Relaxed structures from a DFT study of Sc in place of Al at the 180° domain wall on (10-10) in wurtzite AlN

They can include metastable forms and reference structures, such as a clean host or a free molecule. Learned potentials proposed many of the starting structures, and made any amorphous part.

The defect with the wall at one place (Al107N108Sc), relaxed in r2SCAN+rVV10:
216
Lattice="9.8285 0 0 0 9.4973 0 -0.001 1.5844 24.7418" pbc="T T T"
N 2.675 2.286 0.953
Al 4.603 2.287 0.96
N 7.589 2.287 0.952
Al 9.517 2.286 0.958
N 2.676 5.453 0.953
Al 4.603 5.453 0.96
N 7.589 5.453 0.952
Al 9.517 5.453 0.958
N 2.675 8.618 0.954
Al 4.603 8.618 0.961
N 7.589 8.618 0.953
Al 9.517 8.618 0.959
N 0.233 0.704 1.846
Al 2.129 0.704 1.838
N 5.147 0.704 1.849
Al 7.043 0.704 1.837
N 0.233 3.87 1.842
Al 2.129 3.87 1.835
N 5.147 3.87 1.847
Al 7.042 3.87 1.835
N 0.233 7.035 1.846
Al 2.129 7.036 1.838
N 5.147 7.036 1.849
Al 7.043 7.035 1.838
N 2.684 0.704 3.671
Al 4.584 0.704 3.677
N 7.598 0.704 3.67
Al 9.498 0.705 3.673
N 2.685 3.87 3.667
Al 4.584 3.87 3.675
N 7.597 3.87 3.667
Al 9.497 3.87 3.667
N 2.684 7.035 3.671
Al 4.584 7.036 3.677
N 7.598 7.035 3.67
Al 9.498 7.035 3.673
N 0.227 2.291 4.573
Al 2.13 2.289 4.578
N 5.141 2.288 4.583
Al 7.043 2.288 4.579
N 0.227 5.449 4.573
Al 2.13 5.451 4.578
N 5.141 5.452 4.583
Al 7.043 5.452 4.579
N 0.227 8.619 4.576
Al 2.13 8.619 4.58
N 5.14 8.619 4.584
Al 7.044 8.619 4.58
N 2.685 2.291 6.405
Al 4.586 2.289 6.41
N 7.594 2.29 6.407
Al 9.497 2.296 6.396
N 2.685 5.449 6.405
N 7.594 5.45 6.407
Al 9.497 5.445 6.396
Al 4.586 5.451 6.41
N 2.681 8.619 6.41
Al 4.584 8.619 6.412
N 7.598 8.619 6.408
Al 9.501 8.619 6.401
N 0.225 0.719 7.29
Al 2.127 0.711 7.313
N 5.14 0.705 7.321
Al 7.04 0.705 7.316
N 0.224 3.87 7.321
Al 2.128 3.87 7.321
N 5.139 3.87 7.327
Al 7.041 3.87 7.323
N 0.225 7.021 7.29
Al 2.127 7.03 7.313
N 5.14 7.035 7.321
Al 7.04 7.035 7.316
N 2.69 0.72 9.14
Al 4.586 0.714 9.149
N 7.59 0.705 9.146
Al 9.497 0.716 9.108
N 2.69 7.021 9.14
Al 4.586 7.027 9.149
N 7.59 7.036 9.146
Al 9.497 7.024 9.108
N 2.678 3.87 9.152
Al 4.583 3.87 9.156
N 7.598 3.87 9.151
Al 9.501 3.87 9.152
N 0.266 8.619 9.899
Al 2.146 8.619 10.014
N 0.218 2.283 10.07
Al 2.123 2.288 10.064
N 5.141 2.29 10.07
Al 7.04 2.288 10.061
N 0.218 5.458 10.07
Al 2.123 5.452 10.064
N 5.141 5.451 10.07
Al 7.04 5.452 10.061
N 5.108 8.619 10.066
Al 7.014 8.619 10.054
N 2.696 2.302 11.89
Al 4.583 2.298 11.905
N 7.591 2.286 11.895
Al 9.491 2.315 11.916
N 2.696 5.439 11.89
Al 4.583 5.443 11.905
Al 9.491 5.426 11.916
N 7.591 5.455 11.895
N 2.619 8.619 11.898
Al 4.558 8.619 11.908
N 7.509 8.619 11.894
Sc 9.592 8.619 11.909
N 0.21 3.87 12.804
Al 2.136 3.87 12.792
N 5.133 3.87 12.804
Al 7.056 3.87 12.793
Al 2.171 6.997 12.823
N 5.089 7.032 12.808
Al 7.022 7.03 12.791
Al 2.171 10.242 12.823
N 5.089 10.206 12.808
Al 7.022 10.208 12.791
N 0.259 0.842 12.885
N 0.259 6.899 12.885
Al 0.313 3.871 14.714
N 2.243 3.871 14.702
Al 5.238 3.871 14.712
N 7.166 3.871 14.699
N 2.275 7.035 14.731
Al 5.218 7.034 14.718
N 7.148 7.034 14.697
N 2.275 10.203 14.731
Al 5.218 10.205 14.718
N 7.148 10.205 14.697
Al 0.346 7.009 14.753
Al 0.346 10.229 14.753
Al 2.8 2.297 15.605
N 4.693 2.295 15.609
Al 7.706 2.287 15.592
N 9.602 2.299 15.63
Al 2.8 5.444 15.605
N 4.693 5.446 15.609
N 9.602 5.442 15.63
Al 7.706 5.455 15.592
Al 2.806 8.619 15.612
N 4.696 8.619 15.612
Al 7.706 8.619 15.58
N 9.609 8.619 15.6
Al 0.337 2.294 17.448
N 2.239 2.291 17.436
Al 5.253 2.289 17.437
N 7.152 2.288 17.427
Al 0.337 5.447 17.448
N 2.239 5.45 17.436
Al 5.253 5.452 17.437
N 7.152 5.453 17.427
Al 0.336 8.619 17.438
N 2.236 8.619 17.437
Al 5.258 8.619 17.436
N 7.158 8.619 17.422
Al 2.794 3.871 18.347
N 4.696 3.871 18.346
Al 7.705 3.871 18.34
Al 2.792 7.036 18.342
N 4.696 7.037 18.342
Al 7.707 7.036 18.336
N 9.61 7.036 18.345
Al 2.792 10.203 18.342
N 4.696 10.202 18.342
Al 7.707 10.202 18.336
N 9.61 10.203 18.345
N 9.607 3.871 18.356
Al 0.334 3.871 20.178
N 2.237 3.871 20.173
Al 5.249 3.871 20.173
N 7.151 3.871 20.168
Al 0.334 7.037 20.172
N 2.237 7.036 20.17
Al 5.249 7.037 20.17
N 7.152 7.037 20.165
Al 0.334 10.202 20.172
N 2.237 10.203 20.17
Al 5.249 10.203 20.17
N 7.151 10.202 20.165
Al 2.794 2.287 21.077
N 4.694 2.287 21.081
Al 7.708 2.287 21.073
N 9.608 2.287 21.082
Al 2.794 5.454 21.077
N 4.694 5.454 21.081
Al 7.708 5.454 21.073
N 9.608 5.455 21.082
Al 2.794 8.62 21.075
N 4.694 8.62 21.079
Al 7.708 8.62 21.073
N 9.608 8.62 21.08
Al 0.335 2.287 22.914
N 2.23 2.288 22.903
Al 5.249 2.288 22.913
N 7.144 2.288 22.901
Al 0.335 5.455 22.914
N 2.23 5.454 22.904
Al 5.249 5.454 22.913
N 7.144 5.454 22.901
Al 0.335 8.62 22.913
N 2.23 8.62 22.902
Al 5.249 8.62 22.912
N 7.144 8.62 22.9
Al 2.775 3.871 23.791
N 4.703 3.871 23.797
Al 7.689 3.871 23.789
N 9.617 3.871 23.796
Al 2.775 7.037 23.79
N 4.703 7.037 23.797
Al 7.689 7.037 23.789
N 9.617 7.038 23.796
Al 2.775 10.202 23.791
N 4.703 10.202 23.798
Al 7.689 10.202 23.79
N 9.617 10.202 23.797

The defect with the wall at one place (Al107N108Sc), relaxed in r2SCAN+rVV10:
216
Lattice="9.8285 0 0 0 9.4973 0 -0.001 1.5844 24.7418" pbc="T T T"
N 2.676 2.286 0.953
Al 4.604 2.287 0.96
N 7.589 2.287 0.952
Al 9.517 2.286 0.958
N 2.676 5.453 0.953
Al 4.604 5.453 0.96
N 7.589 5.453 0.952
Al 9.517 5.453 0.958
N 2.676 8.618 0.954
Al 4.604 8.618 0.961
N 7.589 8.618 0.953
Al 9.518 8.618 0.96
N 0.234 0.704 1.846
Al 2.13 0.704 1.838
N 5.148 0.704 1.849
Al 7.044 0.704 1.838
N 0.234 3.87 1.842
Al 2.13 3.87 1.835
N 5.148 3.87 1.847
Al 7.043 3.87 1.836
N 0.234 7.035 1.847
Al 2.13 7.035 1.838
N 5.148 7.036 1.849
Al 7.044 7.036 1.838
N 2.685 0.704 3.671
Al 4.585 0.704 3.677
N 7.599 0.704 3.671
Al 9.5 0.705 3.673
N 2.686 3.87 3.667
Al 4.585 3.87 3.675
N 7.599 3.87 3.668
Al 9.499 3.87 3.667
N 2.685 7.035 3.671
Al 4.585 7.036 3.677
N 7.599 7.035 3.671
Al 9.5 7.035 3.673
N 0.228 2.291 4.573
Al 2.132 2.289 4.578
N 5.142 2.288 4.583
Al 7.045 2.288 4.58
N 0.228 5.448 4.574
Al 2.132 5.451 4.578
N 5.142 5.452 4.583
Al 7.045 5.452 4.58
N 0.229 8.619 4.576
Al 2.131 8.619 4.58
N 5.142 8.618 4.585
Al 7.046 8.619 4.581
N 2.687 2.291 6.405
Al 4.588 2.289 6.41
N 7.597 2.29 6.407
Al 9.499 2.296 6.396
N 2.687 5.449 6.405
N 7.597 5.45 6.407
Al 9.499 5.444 6.396
Al 4.588 5.451 6.41
N 2.683 8.619 6.41
Al 4.586 8.619 6.411
N 7.6 8.619 6.409
Al 9.504 8.619 6.401
N 0.227 0.72 7.29
Al 2.13 0.711 7.314
N 5.143 0.705 7.321
Al 7.044 0.706 7.318
N 0.227 3.87 7.322
Al 2.131 3.87 7.322
N 5.141 3.87 7.327
Al 7.044 3.87 7.325
N 0.227 7.02 7.29
Al 2.13 7.029 7.314
N 5.143 7.035 7.321
Al 7.044 7.035 7.318
N 2.694 0.72 9.14
Al 4.589 0.714 9.147
N 7.593 0.705 9.148
Al 9.499 0.717 9.107
N 2.694 7.02 9.14
Al 4.589 7.026 9.147
N 7.593 7.036 9.148
Al 9.499 7.023 9.107
N 2.682 3.87 9.152
Al 4.586 3.87 9.155
N 7.601 3.87 9.154
Al 9.503 3.87 9.152
N 0.27 8.619 9.896
Al 2.152 8.619 10.015
N 0.222 2.283 10.072
Al 2.129 2.288 10.068
N 5.145 2.29 10.07
Al 7.046 2.288 10.068
N 0.222 5.457 10.072
Al 2.129 5.452 10.068
N 5.145 5.451 10.07
Al 7.046 5.452 10.068
N 5.112 8.619 10.065
Al 7.02 8.619 10.06
N 2.695 2.3 11.893
Al 4.59 2.296 11.899
N 7.59 2.287 11.902
Al 9.498 2.315 11.914
N 2.695 5.44 11.893
Al 4.59 5.445 11.899
Al 9.498 5.425 11.914
N 7.59 5.453 11.902
N 2.614 8.619 11.899
Al 4.566 8.619 11.902
N 7.513 8.619 11.899
Sc 9.602 8.619 11.899
N 0.225 3.87 12.826
Al 2.124 3.87 12.813
N 5.142 3.87 12.823
Al 7.039 3.87 12.817
Al 2.15 6.995 12.84
N 5.11 7.032 12.822
Al 7.015 7.031 12.817
Al 2.15 10.243 12.84
N 5.11 10.205 12.822
Al 7.015 10.207 12.817
N 0.27 0.841 12.908
N 0.27 6.899 12.908
N 2.684 3.87 14.647
N 7.605 3.87 14.645
N 7.597 7.033 14.646
N 7.597 10.206 14.646
Al 4.582 3.87 14.657
Al 9.502 3.87 14.666
N 2.697 7.032 14.667
Al 4.586 7.034 14.669
Al 9.497 7.008 14.693
N 2.697 10.206 14.667
Al 4.586 10.204 14.668
Al 9.497 10.23 14.692
N 5.132 2.292 15.548
Al 7.058 2.292 15.541
N 5.132 5.449 15.548
Al 7.058 5.449 15.541
N 0.21 8.619 15.548
Al 2.142 8.619 15.543
N 5.136 8.619 15.546
Al 7.062 8.619 15.538
N 0.212 2.303 15.581
Al 2.14 2.292 15.551
N 0.212 5.438 15.582
Al 2.14 5.449 15.551
N 7.159 2.289 17.447
N 7.159 5.453 17.447
N 2.243 8.619 17.448
N 7.164 8.619 17.445
Al 0.32 2.294 17.474
N 2.249 2.29 17.456
Al 5.231 2.289 17.455
Al 0.32 5.447 17.474
N 2.249 5.452 17.456
Al 5.231 5.452 17.455
Al 0.316 8.619 17.458
Al 5.235 8.619 17.453
Al 2.795 3.871 18.34
N 4.689 3.871 18.346
Al 7.705 3.871 18.336
Al 2.793 7.037 18.334
N 4.689 7.038 18.343
Al 7.706 7.036 18.332
N 9.602 7.037 18.349
Al 2.793 10.201 18.334
N 4.688 10.201 18.342
Al 7.706 10.203 18.332
N 9.602 10.202 18.349
N 9.6 3.871 18.362
Al 0.335 3.871 20.184
N 2.236 3.871 20.172
Al 5.249 3.871 20.176
N 7.149 3.871 20.169
Al 0.334 7.038 20.177
N 2.236 7.037 20.168
Al 5.249 7.037 20.173
N 7.149 7.037 20.166
Al 0.334 10.201 20.177
N 2.236 10.202 20.168
Al 5.249 10.202 20.173
N 7.149 10.202 20.166
Al 2.792 2.287 21.074
N 4.693 2.287 21.08
Al 7.705 2.287 21.073
N 9.607 2.286 21.083
Al 2.792 5.455 21.074
N 4.693 5.455 21.079
Al 7.705 5.454 21.073
N 9.607 5.455 21.083
Al 2.792 8.62 21.073
N 4.693 8.62 21.079
Al 7.705 8.62 21.071
N 9.606 8.62 21.081
Al 0.335 2.287 22.915
N 2.23 2.288 22.903
Al 5.249 2.288 22.913
N 7.144 2.288 22.901
Al 0.335 5.455 22.915
N 2.23 5.454 22.903
Al 5.249 5.454 22.913
N 7.144 5.454 22.901
Al 0.334 8.62 22.914
N 2.23 8.62 22.902
Al 5.249 8.62 22.912
N 7.144 8.62 22.901
Al 2.775 3.871 23.79
N 4.703 3.871 23.796
Al 7.688 3.871 23.789
N 9.616 3.871 23.796
Al 2.775 7.037 23.79
N 4.703 7.037 23.797
Al 7.688 7.037 23.789
N 9.616 7.038 23.797
Al 2.775 10.202 23.791
N 4.703 10.202 23.797
Al 7.688 10.202 23.79
N 9.616 10.202 23.798
